Relaxed crystal structures

MgPd2Tl (Fm-3m), relaxed in r2SCAN+rVV10:
{"group": "Fm-3m", "cell": {"a": 6.471}, "sites": [["Mg", "4a", 0, 0, 0], ["Pd", "8c", 0.25, 0.25, 0.25], ["Tl", "4b", 0.5, 0.5, 0.5]]}

Tl2PdSe2 (Cmmm), relaxed in r2SCAN+rVV10:
{"group": "Cmmm", "cell": {"a": 7.384, "b": 9.392, "c": 3.697}, "sites": [["Tl", "4i", 0, 0.3065, 0], ["Pd", "2a", 0, 0, 0], ["Se", "4h", 0.2258, 0, 0.5]]}

TlPd2S3 (P-3m1), relaxed in r2SCAN+rVV10:
{"group": "P-3m1", "cell": {"a": 7.045, "c": 5.795}, "sites": [["Pd", "1a", 0, 0, 0], ["Pd", "3e", 0.5, 0, 0], ["Tl", "2d", "1/3", "2/3", 0.3844], ["S", "6i", 0.8307, 0.1693, 0.21]]}

TlPd2Se3 (R-3m), relaxed in r2SCAN+rVV10:
{"group": "R-3m", "cell": {"a": 7.301, "c": 18.18}, "sites": [["Pd", "3a", 0, 0, 0], ["Pd", "9e", 0.5, 0, 0], ["Tl", "6c", 0, 0, 0.2143], ["Se", "18h", 0.1693, 0.8307, 0.0722]]}

TlPd2S3 (R-3m), relaxed in r2SCAN+rVV10:
{"group": "R-3m", "cell": {"a": 6.975, "c": 18.176}, "sites": [["Pd", "3a", 0, 0, 0], ["Pd", "9e", 0.5, 0, 0], ["Tl", "6c", 0, 0, 0.2048], ["S", "18h", 0.1694, 0.8306, 0.068]]}

TlPd2Te3 (R-3m), relaxed in r2SCAN+rVV10:
{"group": "R-3m", "cell": {"a": 7.843, "c": 18.601}, "sites": [["Pd", "3a", 0, 0, 0], ["Pd", "9e", 0.5, 0, 0], ["Tl", "6c", 0, 0, 0.2285], ["Te", "18h", 0.169, 0.831, 0.0744]]}

TlPd2Se3 (R-3m), relaxed in PBEsol:
{"group": "R-3m", "cell": {"a": 7.311, "c": 17.905}, "sites": [["Pd", "3a", 0, 0, 0], ["Pd", "9e", 0.5, 0, 0], ["Tl", "6c", 0, 0, 0.2149], ["Se", "18h", 0.1692, 0.8308, 0.0716]]}

Pd5TlAs (P4/mmm), relaxed in r2SCAN+rVV10:
{"group": "P4/mmm", "cell": {"a": 4.012, "c": 7.077}, "sites": [["Pd", "1a", 0, 0, 0], ["Pd", "4i", 0, 0.5, 0.2923], ["Tl", "1c", 0.5, 0.5, 0], ["As", "1b", 0, 0, 0.5]]}
